Relaxed point defects in Ag2HgGeTeS3 (Cm)

Each is one defect in a periodic cell, named by the atoms that it adds and removes. Nearby atoms may have rearranged, and its site needn't be the most stable one. Unless it was free, the lattice is the bulk crystal's, which may come from another functional.

One interstitial Te atom (Ag12Ge6Hg6S18Te7, charge -2), relaxed in r2SCAN+rVV10:
49
Lattice="8.1907 -3.9781 -5.8568 -8.4065 3.9781 -5.9677 8.2986 7.9562 0.0555" pbc="T T T"
S 2.112 2.12 -10.5
S 6.294 6.095 -10.312
Ge 1.84 3.952 -9.302
Ge 5.937 7.94 -9.104
Hg 1.408 -0.204 -8.913
Hg 6.238 3.82 -8.832
Ge 10.147 2.946 -8.215
S -0.097 3.685 -8.244
S 4.083 7.943 -7.895
S 3.92 0.023 -7.821
Te 3.813 4.043 -7.593
S 8.349 4.226 -7.505
Te -4.463 3.773 -7.441
Te -0.469 7.971 -7.403
Te 7.69 8.184 -7.158
Te 7.556 0.052 -7.062
Te 12.042 4.267 -6.946
Ag -0.466 5.339 -6.455
Ag -3.976 6.134 -6.078
Ag 3.935 1.748 -6.01
Ag 0.008 10.52 -6.026
Ag 8.573 -2.361 -5.922
Ag 12.787 1.786 -5.87
Ag 4.264 6.249 -5.927
Ag 0.242 2.609 -5.783
Ag 4.446 9.356 -5.78
Ag 4.377 -1.186 -5.663
Ag 8.311 2.519 -5.664
Ag 8.317 5.907 -5.635
S 1.801 5.053 -5.232
Te 1.907 7.642 -4.914
S 2.199 10.331 -4.85
S 6.335 -2.291 -4.59
S 10.438 1.81 -4.62
S 6.035 2.399 -4.599
S -2.039 5.722 -4.529
S -1.984 2.225 -4.439
S 6.116 5.884 -4.383
S 10.425 6.207 -4.417
S 2.137 1.867 -4.288
Hg 5.9 0.173 -3.305
Ge 1.923 0.015 -3.114
Hg 10.127 3.921 -3.095
Ge -2.371 4.002 -3.113
Ge 5.931 4.048 -3.076
Hg 5.763 8.009 -2.965
Hg 1.564 4.246 -2.86
S 0.004 0.112 -2.032
S 4.158 4.016 -1.763

One interstitial Te atom (Ag12Ge6Hg6S18Te7), loosely relaxed in r2SCAN+rVV10:
49
Lattice="8.1907 -3.9781 -5.8568 -8.4065 3.9781 -5.9677 8.2986 7.9562 0.0555" pbc="T T T"
S 5.948 6.577 -10.685
S 1.837 2.183 -10.367
Te 7.103 2.748 -9.646
Hg 5.111 4.587 -9.249
Ge 5.896 8.209 -9.17
Ge 1.53 3.944 -9.007
Hg 1.684 -0.041 -8.946
S 4.068 0.052 -7.871
S 4.039 8.027 -7.945
S 8.442 4.185 -7.789
S -0.244 3.995 -7.681
Te 7.746 0.076 -7.432
Te 7.724 7.85 -7.37
Te -4.708 4.072 -7.313
Te -0.528 7.825 -7.325
Te 3.383 4.074 -7.206
Te 12.089 4.018 -7.05
Ag 8.406 -2.224 -6.085
Ag 8.446 2.503 -5.969
Ag 0.801 5.569 -6.013
Ag 4.476 6.536 -6.019
Ag 4.338 9.594 -6.035
Ag 4.395 -1.455 -5.915
Ag 12.202 1.466 -5.912
Ag 4.209 1.672 -5.941
Ag -0.029 2.193 -5.943
Ag 8.462 5.569 -5.698
Ag -4.166 6.54 -5.668
Ag 0.073 10.001 -5.635
S -2.303 4.914 -5.132
S 6.246 2.191 -4.591
S 6.367 -1.886 -4.472
S -2.09 1.68 -4.45
S 2.013 1.756 -4.541
S 6.26 5.719 -4.486
S 10.495 6.225 -4.486
S 2.245 9.774 -4.513
S 10.231 1.761 -4.381
S 2.481 6.228 -4.34
Ge -2.354 3.589 -3.327
Ge 6.03 3.916 -3.174
Ge 1.867 -0.01 -3.138
Hg 1.814 3.935 -3.108
Ge 2.161 8.06 -3.07
Hg 5.841 0.185 -2.991
Hg 10.004 4.118 -3.029
Hg 6.103 7.648 -2.733
S 4.185 3.823 -1.918
S 8.433 7.742 -1.687

One interstitial Te atom (Ag12Ge6Hg6S18Te7, charge +2), loosely relaxed in r2SCAN+rVV10:
49
Lattice="8.1907 -3.9781 -5.8568 -8.4065 3.9781 -5.9677 8.2986 7.9562 0.0555" pbc="T T T"
S 1.783 2.124 -10.408
S 6.162 6.098 -10.25
Ge 1.621 3.919 -9.099
Ge 9.945 4.253 -9.021
Ge 5.931 7.918 -8.964
Hg 1.875 7.497 -8.82
Hg 1.688 0.146 -8.726
Hg 5.693 4.026 -8.73
S -0.271 4.326 -8.025
S 8.139 3.908 -7.754
Te 7.937 -0.13 -7.609
S 4.018 0.099 -7.57
S 4.136 7.817 -7.649
Te -4.717 4.105 -7.455
Te 11.858 3.904 -7.295
Te 3.427 3.846 -7.216
Te -0.261 7.92 -7.21
Te 7.762 8.037 -7.119
Ag -0.956 2.674 -6.366
Ag 3.806 9.669 -6.058
Ag -0.032 10.42 -5.959
Ag 3.913 -1.693 -5.87
Ag 8.462 2.231 -5.943
Ag 8.43 5.547 -5.922
Ag 4.42 6.076 -5.864
Ag 8.194 -2.354 -5.841
Ag 12.688 1.582 -5.756
Ag -0.06 5.514 -5.689
Ag -4.221 6.324 -5.718
Ag 4.288 1.665 -5.568
S 1.943 0.968 -4.873
S 2.019 6.645 -4.757
S 10.439 1.633 -4.555
S 6.049 -2.317 -4.538
S 6.38 2.149 -4.489
S -2.563 2.184 -4.503
S 6.345 5.716 -4.404
S -2.216 5.786 -4.402
S 1.912 10.056 -4.407
S 10.298 5.727 -4.292
Te 0.994 3.206 -4.192
Hg 3.056 4.985 -3.28
Hg 5.78 -0.191 -3.175
Ge 1.772 -0.407 -3.098
Ge -2.506 3.944 -3.143
Ge 6.356 3.9 -3.082
Hg 5.87 7.915 -3.061
S -0.083 0.04 -1.964
S 4.526 3.855 -1.762

One interstitial Te atom (Ag12Ge6Hg6S18Te7, charge -1, atomic moments summing to 0.7 μB), relaxed in r2SCAN+rVV10:
49
Lattice="8.1907 -3.9781 -5.8568 -8.4065 3.9781 -5.9677 8.2986 7.9562 0.0555" pbc="T T T"
S 2.135 2.168 -10.493
S 6.259 6.088 -10.302
Ge 1.836 3.985 -9.254
Ge 5.956 7.916 -9.039
Hg 1.531 -0.039 -8.888
Hg 6.287 3.895 -8.826
Ge 10.139 2.903 -8.211
S -0.092 3.7 -8.216
S 3.988 0.021 -7.798
S 4.099 7.926 -7.814
Te 3.834 3.898 -7.56
Te -4.485 3.871 -7.463
S 8.386 4.206 -7.473
Te -0.497 8.026 -7.45
Te 7.739 8.144 -7.155
Te 7.63 0.012 -7.077
Te 12.044 4.261 -7.018
Ag -0.581 5.398 -6.498
Ag -0.051 10.517 -6.063
Ag 4.053 6.13 -5.972
Ag -3.913 6.179 -6.026
Ag 4.067 1.657 -5.907
Ag 12.755 1.82 -5.912
Ag 8.544 -2.384 -5.832
Ag 0.156 2.59 -5.824
Ag 4.346 9.49 -5.812
Ag 4.354 -1.273 -5.678
Ag 8.377 2.441 -5.696
Ag 8.309 5.874 -5.619
S 1.721 5.127 -5.307
Te 1.867 7.686 -4.909
S 2.091 10.3 -4.786
S 10.486 1.835 -4.563
S 6.11 2.374 -4.597
S 6.311 -2.312 -4.549
S -2.027 2.227 -4.48
S -1.99 5.752 -4.48
S 6.043 5.885 -4.473
S 2.1 1.864 -4.379
S 10.423 6.211 -4.403
Hg 5.905 0.123 -3.333
Ge 1.903 0.047 -3.126
Ge -2.312 3.981 -3.109
Hg 10.164 3.953 -3.06
Ge 5.924 4.066 -3.134
Hg 5.801 7.979 -3.004
Hg 1.676 4.155 -2.877
S 0.002 0.166 -2.025
S 4.182 4.008 -1.772

One interstitial Te atom (Ag12Ge6Hg6S18Te7, charge +1, atomic moments summing to 0.7 μB), loosely relaxed in r2SCAN+rVV10:
49
Lattice="8.1907 -3.9781 -5.8568 -8.4065 3.9781 -5.9677 8.2986 7.9562 0.0555" pbc="T T T"
S 6.124 6.616 -10.805
Te 6.1 3.978 -10.503
S 1.994 2.151 -10.38
Ge 1.657 3.916 -9.052
Ge 5.931 8.122 -9.138
Hg 1.673 -0.019 -8.952
S 4.1 0.081 -7.886
S -0.223 3.876 -7.879
S 4.085 7.911 -7.91
Hg 5.611 3.933 -7.788
S 8.258 4.005 -7.52
Te -0.339 7.928 -7.519
Te 7.845 0.02 -7.398
Te -4.704 3.963 -7.285
Te 7.759 7.911 -7.332
Te 11.912 3.971 -7.154
Te 3.073 4.045 -6.872
Ag 0.292 5.533 -6.056
Ag 4.383 -1.539 -6.029
Ag 12.451 1.476 -5.984
Ag 4.394 1.681 -6.011
Ag -4.143 6.395 -6.007
Ag 4.264 9.473 -5.96
Ag 0.321 10.261 -5.986
Ag 8.43 -2.298 -5.892
Ag 0.083 2.295 -5.893
Ag 4.344 6.447 -5.908
Ag 8.563 2.254 -5.791
Ag 8.532 5.686 -5.712
S -2.047 5.306 -4.931
S 2.134 1.722 -4.563
S 6.274 -1.98 -4.495
S -2.081 1.953 -4.52
S 6.314 2.165 -4.543
S 6.278 5.784 -4.518
S 2.085 6.29 -4.491
S 10.556 6.262 -4.492
S 10.49 1.695 -4.403
S 2.147 9.752 -4.44
Ge -2.257 3.803 -3.268
Hg 1.738 3.969 -3.303
Ge 6.076 3.966 -3.218
Hg 10.182 4.048 -3.233
Ge 1.862 0.015 -3.142
Ge 1.822 8 -3.068
Hg 5.807 0.119 -3.015
Hg 5.915 7.841 -2.902
S 4.161 3.915 -2.109
S 0.027 -0.005 -1.898

Ge in place of one Hg atom (Ag12Ge7Hg5S18Te6, charge +2), relaxed in r2SCAN+rVV10:
48
Lattice="8.1907 -3.9781 -5.8568 -8.4065 3.9781 -5.9677 8.2986 7.9562 0.0555" pbc="T T T"
S 6.132 6.152 -10.442
S 1.949 1.942 -10.314
Ge 5.939 7.97 -9.146
Ge 1.949 -0.001 -9.031
Hg 5.784 3.989 -8.977
Ge 1.711 3.913 -8.947
Ge 10.013 4.045 -8.896
S 3.918 0.015 -7.838
S -0.16 3.979 -7.783
S 4.138 7.931 -7.845
S 8.143 3.963 -7.726
Te 8.068 7.943 -7.471
Te -4.676 3.982 -7.415
Te -0.493 7.919 -7.357
Te 7.678 0.023 -7.297
Te 3.65 3.982 -7.263
Te 11.929 3.981 -7.182
Ag -4.115 6.335 -6.005
Ag 4.181 9.593 -5.969
Ag 8.415 -2.334 -5.881
Ag 4.165 -1.584 -5.853
Ag 0.004 2.31 -5.92
Ag 0.104 5.584 -5.869
Ag 8.341 5.616 -5.855
Ag 4.24 6.393 -5.874
Ag 0.109 10.286 -5.944
Ag 12.54 1.545 -5.822
Ag 4.143 1.616 -5.822
Ag 8.417 2.354 -5.821
S -2.156 2.116 -4.563
S -2.132 5.769 -4.584
S 6.231 -2.152 -4.541
S 10.362 1.601 -4.467
S 1.99 1.805 -4.493
S 6.206 2.21 -4.524
S 6.21 5.788 -4.487
S 2.056 6.346 -4.514
S 10.327 6.162 -4.446
S 2.058 9.995 -4.404
Ge -2.332 3.95 -3.298
Ge 1.795 0.001 -3.156
Hg 5.891 0.043 -3.108
Hg 10.096 3.923 -3.062
Hg 1.714 4.045 -3.09
Ge 5.979 3.986 -3.146
Hg 5.912 7.901 -2.983
S -0.031 0.007 -1.891
S 4.106 4 -1.927

Ge in place of one Hg atom (Ag12Ge7Hg5S18Te6), relaxed in r2SCAN+rVV10:
48
Lattice="8.1907 -3.9781 -5.8568 -8.4065 3.9781 -5.9677 8.2986 7.9562 0.0555" pbc="T T T"
S 1.889 2.483 -10.486
S 6.104 6.165 -10.371
Ge 1.952 -0.006 -9.635
Ge 1.696 4.173 -9.059
Ge 5.988 7.957 -9.011
Hg 5.82 3.976 -8.932
S 3.898 -0.029 -7.94
S -0.136 4.022 -7.801
Te -0.076 -0.003 -7.658
S 8.173 3.91 -7.733
S 4.201 7.932 -7.68
Te 3.607 3.942 -7.32
Te -4.682 3.982 -7.304
Te 11.915 4.005 -7.252
Te -0.505 7.995 -7.306
Te 7.664 -0.037 -7.22
Ag 0.109 2.257 -5.996
Ag 4.171 -1.53 -5.89
Ag 4.146 1.513 -5.928
Ag 0.075 5.639 -5.906
Ag 8.41 5.681 -5.933
Ag -4.084 6.382 -5.912
Ag 0.083 10.392 -5.86
Ag 8.347 -2.435 -5.778
Ag 12.505 1.67 -5.803
Ag 8.353 2.327 -5.797
Ag 4.224 6.226 -5.817
Ag 4.25 9.595 -5.801
S 2.016 9.453 -4.563
S 6.159 -2.181 -4.461
S 2.05 1.776 -4.465
S -2.021 2.177 -4.543
S 6.14 2.198 -4.498
S -2.094 5.762 -4.543
S 6.277 5.772 -4.488
S 10.367 2.005 -4.395
S 2.057 5.951 -4.447
S 10.352 6.187 -4.408
Ge -2.337 3.971 -3.214
Ge 1.835 0.005 -3.113
Ge 6.015 3.984 -3.125
Ge 1.813 7.758 -3.137
Hg 5.893 7.931 -3.066
Hg 5.911 0.037 -3.008
Hg 1.737 3.87 -2.925
Hg 10.197 4.088 -2.845
S -0.021 0.013 -1.883
S 4.179 4.018 -1.859

Ge in place of one Hg atom (Ag12Ge7Hg5S18Te6, charge +1, atomic moments summing to 0.7 μB), loosely relaxed in r2SCAN+rVV10:
48
Lattice="8.1907 -3.9781 -5.8568 -8.4065 3.9781 -5.9677 8.2986 7.9562 0.0555" pbc="T T T"
S 1.938 2.209 -10.4
S 6.127 6.167 -10.424
Ge 1.928 0 -9.202
Ge 5.925 7.966 -9.093
Ge 1.714 4.031 -9.025
Hg 5.793 3.985 -8.987
S 3.949 0.008 -7.835
S -0.146 3.991 -7.82
S 8.158 3.959 -7.764
S 4.113 7.941 -7.803
Te 8.019 7.953 -7.457
Te -4.675 3.993 -7.368
Te 7.699 0.015 -7.283
Te 3.631 3.99 -7.297
Te -0.513 7.947 -7.344
Te 11.918 3.981 -7.21
Ag -4.097 6.371 -5.96
Ag 8.395 -2.345 -5.863
Ag 4.173 -1.574 -5.863
Ag 4.148 1.61 -5.862
Ag 0.03 2.319 -5.946
Ag 0.083 5.587 -5.906
Ag 8.361 5.613 -5.884
Ag 4.247 6.354 -5.866
Ag 4.216 9.588 -5.927
Ag 0.122 10.309 -5.915
Ag 12.54 1.588 -5.827
Ag 8.382 2.379 -5.834
S -2.108 5.762 -4.571
S 6.211 -2.17 -4.52
S 2.007 1.795 -4.498
S 10.366 1.792 -4.463
S -2.108 2.159 -4.546
S 6.185 2.21 -4.521
S 6.233 5.786 -4.481
S 2.062 6.173 -4.514
S 2.069 9.735 -4.479
S 10.332 6.178 -4.444
Ge -2.337 3.97 -3.244
Ge 1.817 0.007 -3.145
Hg 5.901 0.031 -3.085
Hg 1.734 3.987 -3.062
Ge 5.987 3.985 -3.142
Ge 1.831 7.91 -3.106
Hg 10.102 3.986 -3.008
Hg 5.917 7.934 -3.008
S -0.016 0.003 -1.885
S 4.132 3.999 -1.906

Ag in place of one Ge atom (Ag13Ge5Hg6S18Te6, charge -3), loosely relaxed in r2SCAN+rVV10:
48
Lattice="8.1907 -3.9781 -5.8568 -8.4065 3.9781 -5.9677 8.2986 7.9562 0.0555" pbc="T T T"
S 6.098 6.179 -10.436
S 2.021 2.096 -10.266
Hg 5.746 3.806 -9.062
Ge 5.826 7.957 -9.12
Ge 1.773 3.942 -9.048
Hg 1.743 -0.113 -8.506
S 3.927 7.884 -7.962
S -0.07 3.948 -7.781
S 8.189 3.944 -7.763
S 3.952 0.05 -7.55
Te -4.675 3.947 -7.375
Te -0.486 7.971 -7.378
Te 7.569 -0.061 -7.261
Te 3.674 4.114 -7.288
Te 7.597 7.932 -7.275
Te 11.958 3.885 -7.242
Ag -4.181 6.377 -6.001
Ag 4.083 9.417 -6.003
Ag 8.537 -2.22 -5.856
Ag 4.312 -1.724 -5.916
Ag 8.409 2.192 -5.945
Ag 0.206 5.609 -5.932
Ag 8.365 5.558 -5.872
Ag 0.1 10.341 -5.887
Ag 12.538 1.48 -5.811
Ag 4.186 1.776 -5.827
Ag 0.102 2.321 -5.849
Ag 4.279 6.507 -5.823
S -2.176 2.028 -4.82
S -2.042 6.027 -4.841
S 6.268 -2.167 -4.494
S 10.37 1.74 -4.458
S 6.242 2.178 -4.482
S 6.237 5.765 -4.457
S 2.115 6.179 -4.468
S 10.353 6.254 -4.521
S 2.053 1.869 -4.417
S 2.053 9.781 -4.438
Ag -2.575 4.064 -3.487
Ge 1.812 0.041 -3.154
Hg 9.964 4.045 -3.204
Ge 5.994 3.975 -3.15
Ge 1.846 7.972 -3.138
Hg 5.9 8.196 -3.119
Hg 5.949 0.01 -3.036
Hg 1.607 4.076 -2.852
S 4.11 3.987 -1.98
S -0.008 0.028 -1.875

Ag in place of one Ge atom (Ag13Ge5Hg6S18Te6, charge -1, atomic moments summing to 1.5 μB), loosely relaxed in r2SCAN+rVV10:
48
Lattice="8.1907 -3.9781 -5.8568 -8.4065 3.9781 -5.9677 8.2986 7.9562 0.0555" pbc="T T T"
S 1.999 2.139 -10.371
S 6.123 6.181 -10.44
Hg 5.805 3.832 -9.169
Ge 1.784 3.945 -9.061
Ge 5.887 7.933 -9.075
Hg 1.815 -0.02 -8.758
S 4.002 7.871 -7.884
S -0.044 3.972 -7.79
S 8.188 3.953 -7.788
S 3.979 0.014 -7.525
Te -4.668 3.971 -7.36
Te 3.74 3.995 -7.336
Te 11.998 3.976 -7.26
Te 7.761 7.871 -7.305
Te -0.519 8.063 -7.349
Te 7.659 0.019 -7.167
Ag 0.096 2.272 -5.968
Ag 0.119 5.685 -5.99
Ag -4.121 6.44 -6.027
Ag 4.146 9.459 -5.981
Ag 8.452 -2.29 -5.87
Ag 8.39 2.357 -5.866
Ag 8.351 5.494 -5.853
Ag 4.198 6.393 -5.859
Ag 0.144 10.44 -5.856
Ag 4.221 -1.667 -5.787
Ag 12.541 1.56 -5.836
Ag 4.179 1.692 -5.775
S -2.096 2.044 -4.788
S -2.07 5.869 -4.788
S 6.258 -2.185 -4.453
S 10.377 1.756 -4.459
S 6.207 5.752 -4.499
S 2.062 6.169 -4.484
S 2.095 9.762 -4.476
S 2.019 1.852 -4.435
S 6.239 2.193 -4.429
S 10.306 6.208 -4.444
Ag -2.481 3.952 -3.316
Hg 5.902 8.089 -3.211
Ge 1.814 0.034 -3.13
Ge 5.975 4.003 -3.127
Hg 10.02 3.971 -3.076
Ge 1.857 7.966 -3.147
Hg 5.964 -0.008 -2.995
Hg 1.587 4.026 -2.962
S 4.082 4.046 -1.96
S -0.027 0.036 -1.886

Ag in place of one Ge atom (Ag13Ge5Hg6S18Te6, charge +1), loosely relaxed in r2SCAN+rVV10:
48
Lattice="8.1907 -3.9781 -5.8568 -8.4065 3.9781 -5.9677 8.2986 7.9562 0.0555" pbc="T T T"
S 6.077 6.345 -10.482
S 2.129 2.134 -10.374
Ge 1.862 3.981 -9.103
Ge 5.809 8.045 -9
Hg 5.909 4.444 -8.862
Hg 1.644 0.096 -8.735
Ag 5.737 0.127 -8.669
S 8.163 3.592 -7.919
S 0.016 3.958 -7.878
S 3.992 8.048 -7.695
S 3.748 -0.269 -7.461
Te -4.837 3.994 -7.475
Te 3.784 3.75 -7.354
Te 11.856 4.159 -7.322
Te 7.645 7.815 -7.204
Te -0.618 8.031 -7.204
Te 7.889 0.007 -7.133
Ag 8.335 5.281 -6.09
Ag 4.324 6.174 -6.075
Ag 0.065 10.56 -6.099
Ag 12.521 1.741 -5.998
Ag 0.102 2.235 -6.002
Ag 0.3 5.653 -6.01
Ag -3.965 6.264 -6.017
Ag 4.325 1.399 -5.802
Ag 4.082 9.745 -5.81
Ag 8.486 -2.293 -5.696
Ag 8.511 2.256 -5.679
Ag 4.095 -1.681 -5.464
S -2.149 2.965 -5.104
S -2.018 5.062 -5.07
S 2.052 1.853 -4.581
S 2.222 6.129 -4.575
S 6.246 5.653 -4.508
S 1.912 9.811 -4.527
S 6.244 -2.126 -4.412
S 6.253 2.153 -4.446
S 10.074 6.102 -4.419
S 10.563 1.877 -4.332
Ge 1.683 0.055 -3.292
Ge 1.812 7.939 -3.305
Ge 5.972 3.911 -3.091
Hg 1.66 4.043 -3.082
Hg 5.939 0.038 -2.916
Hg 5.889 7.526 -2.861
Hg 10.012 3.965 -2.814
S -0.13 0.353 -1.992
S 4.116 3.966 -1.873

Ag in place of one Ge atom (Ag13Ge5Hg6S18Te6, charge +3), loosely relaxed in r2SCAN+rVV10:
48
Lattice="8.1907 -3.9781 -5.8568 -8.4065 3.9781 -5.9677 8.2986 7.9562 0.0555" pbc="T T T"
S 6.094 6.33 -10.501
S 2.103 2.131 -10.419
Ge 1.839 3.94 -9.117
Ge 5.814 8.036 -9.042
Hg 1.755 0.005 -8.835
Hg 5.985 4.494 -8.819
Ag 6.12 0.013 -8.623
S 8.196 3.593 -7.868
S 0.041 3.972 -7.812
S 4.004 7.955 -7.709
S 3.93 -0.071 -7.604
Te -4.708 3.99 -7.505
Te 3.796 3.808 -7.374
Te 11.92 4.121 -7.32
Te 7.729 7.831 -7.321
Te -0.589 8.098 -7.259
Te 8.055 0.016 -6.876
Ag 8.262 5.359 -6.08
Ag -3.995 6.268 -6.116
Ag 12.517 1.694 -5.958
Ag -0.004 2.161 -6.017
Ag 0.099 5.765 -5.995
Ag 4.217 6.207 -5.975
Ag 0.119 10.583 -6.041
Ag 4.153 9.7 -5.939
Ag 4.156 1.515 -5.808
Ag 3.924 -1.562 -5.705
Ag 8.4 2.461 -5.587
Ag 8.359 -2.395 -5.496
S -2.184 2.949 -5.045
S -2.139 5.008 -5.044
S 1.958 1.886 -4.55
S 2.085 6.053 -4.56
S 1.981 9.738 -4.564
S 6.053 -2.137 -4.489
S 6.204 5.66 -4.517
S 10.497 1.82 -4.395
S 6.161 2.143 -4.449
S 10.056 6.137 -4.393
Ge 1.716 0.065 -3.256
Ge 1.845 7.897 -3.296
Ge 5.972 3.914 -3.103
Hg 6.11 -0.015 -2.957
Hg 1.629 3.979 -3.042
Hg 10.038 3.883 -2.869
Hg 6.023 7.465 -2.781
S -0.069 0.399 -1.911
S 4.115 4.004 -1.872

Ag in place of one Ge atom (Ag13Ge5Hg6S18Te6, charge -2, atomic moments summing to 0.7 μB), loosely relaxed in r2SCAN+rVV10:
48
Lattice="8.1907 -3.9781 -5.8568 -8.4065 3.9781 -5.9677 8.2986 7.9562 0.0555" pbc="T T T"
S 6.117 6.185 -10.45
S 1.972 2.137 -10.34
Hg 5.756 3.846 -9.096
Ge 1.741 3.962 -9.063
Ge 5.883 7.945 -9.097
Hg 1.842 -0.061 -8.662
S 3.991 7.899 -7.928
S -0.092 3.972 -7.795
S 8.163 3.963 -7.782
S 4.008 0.045 -7.501
Te -4.685 3.961 -7.378
Te -0.506 8.003 -7.372
Te 3.661 4.095 -7.333
Te 7.729 7.914 -7.308
Te 7.613 -0.06 -7.206
Te 11.941 3.908 -7.247
Ag -4.16 6.382 -5.984
Ag 4.126 9.449 -5.982
Ag 8.478 -2.358 -5.875
Ag 0.089 2.316 -5.909
Ag 8.363 2.269 -5.93
Ag 8.345 5.542 -5.853
Ag 0.146 5.64 -5.947
Ag 0.137 10.365 -5.886
Ag 4.283 -1.722 -5.85
Ag 12.528 1.523 -5.793
Ag 4.171 1.79 -5.804
Ag 4.234 6.469 -5.838
S -2.13 2.028 -4.777
S -2.064 5.963 -4.782
S 6.268 -2.17 -4.473
S 10.334 1.76 -4.484
S 6.219 2.193 -4.462
S 6.206 5.764 -4.481
S 2.073 6.171 -4.481
S 10.337 6.228 -4.498
S 2.08 9.763 -4.459
S 2.024 1.869 -4.433
Ag -2.472 4.004 -3.361
Ge 1.81 0.035 -3.161
Hg 5.858 8.133 -3.15
Ge 5.973 3.994 -3.138
Hg 10.005 4.016 -3.139
Ge 1.834 7.963 -3.137
Hg 5.935 0.01 -3.029
Hg 1.612 4.064 -2.918
S 4.099 4 -1.945
S 8.267 7.951 -1.856

Ag in place of one Ge atom (Ag13Ge5Hg6S18Te6, atomic moments summing to 2.2 μB), loosely relaxed in r2SCAN+rVV10:
48
Lattice="8.1907 -3.9781 -5.8568 -8.4065 3.9781 -5.9677 8.2986 7.9562 0.0555" pbc="T T T"
S 6.104 6.229 -10.477
S 1.971 2.174 -10.379
Hg 5.825 3.976 -9.132
Ge 5.858 7.973 -9.098
Ge 1.772 3.957 -9.028
Hg 1.756 0.008 -8.814
S 3.983 7.911 -7.895
S 8.215 3.957 -7.77
S 4.003 0.014 -7.717
S -0.028 3.957 -7.711
Te -0.534 8.076 -7.356
Te -4.639 3.965 -7.313
Te 3.757 3.975 -7.316
Te 7.734 7.843 -7.321
Te 7.696 0.011 -7.25
Te 12.011 3.996 -7.24
Ag 0.174 5.764 -5.988
Ag 8.411 -2.274 -5.855
Ag 4.21 -1.558 -5.876
Ag 4.2 1.58 -5.873
Ag 12.502 1.565 -5.851
Ag 0.14 2.165 -5.939
Ag 8.362 2.333 -5.873
Ag -4.077 6.414 -5.918
Ag 4.221 6.412 -5.918
Ag 4.164 9.443 -5.932
Ag 0.155 10.452 -5.85
Ag 8.388 5.477 -5.813
S -2.055 1.914 -4.753
S -1.992 5.983 -4.725
S 6.216 -2.142 -4.474
S 6.197 5.694 -4.519
S 2.112 6.166 -4.478
S 2.093 9.749 -4.477
S 2.089 1.835 -4.446
S 10.351 1.754 -4.446
S 6.211 2.135 -4.446
S 10.349 6.217 -4.44
Ag -2.359 3.935 -3.463
Hg 5.922 7.948 -3.164
Ge 1.862 0.035 -3.115
Ge 5.964 3.944 -3.144
Hg 10 3.972 -3.098
Ge 1.879 7.959 -3.139
Hg 1.686 4.021 -2.978
Hg 6 -0.016 -2.931
S 0.01 0.047 -1.88
S 4.107 3.975 -1.915

Ag in place of one Ge atom (Ag13Ge5Hg6S18Te6, charge +2, atomic moments summing to 0.7 μB), loosely relaxed in r2SCAN+rVV10:
48
Lattice="8.1907 -3.9781 -5.8568 -8.4065 3.9781 -5.9677 8.2986 7.9562 0.0555" pbc="T T T"
S 6.101 6.31 -10.485
S 2.114 2.098 -10.38
Ge 1.856 3.938 -9.12
Ge 5.809 8.022 -9.03
Hg 5.948 4.437 -8.837
Hg 1.695 0.013 -8.736
Ag 5.979 0.02 -8.652
S 8.184 3.572 -7.882
S 0.047 3.979 -7.844
S 3.995 7.986 -7.718
S 3.858 -0.139 -7.535
Te -4.766 3.983 -7.517
Te 3.791 3.764 -7.363
Te 11.891 4.17 -7.323
Te 7.665 7.83 -7.253
Te -0.583 8.084 -7.245
Te 8.017 0.024 -7.009
Ag 8.297 5.336 -6.09
Ag -4.037 6.261 -6.078
Ag 0.091 10.574 -6.066
Ag 12.537 1.743 -5.981
Ag 0.028 2.201 -5.993
Ag 0.188 5.736 -5.988
Ag 4.256 6.183 -6.02
Ag 4.069 9.712 -5.881
Ag 4.228 1.473 -5.763
Ag 8.416 -2.363 -5.598
Ag 4.003 -1.601 -5.588
Ag 8.454 2.401 -5.603
S -2.196 2.957 -5.092
S -2.097 5.045 -5.091
S 1.989 1.877 -4.558
S 2.156 6.09 -4.568
S 6.135 -2.144 -4.461
S 6.229 5.672 -4.524
S 1.929 9.776 -4.53
S 10.545 1.823 -4.376
S 6.211 2.151 -4.436
S 10.055 6.13 -4.402
Ge 1.691 0.067 -3.266
Ge 1.834 7.912 -3.297
Ge 5.984 3.932 -3.102
Hg 1.687 4.001 -3.079
Hg 6.06 -0.007 -2.922
Hg 10.038 3.912 -2.855
Hg 5.94 7.519 -2.844
S -0.12 0.395 -1.95
S 4.135 4.008 -1.877
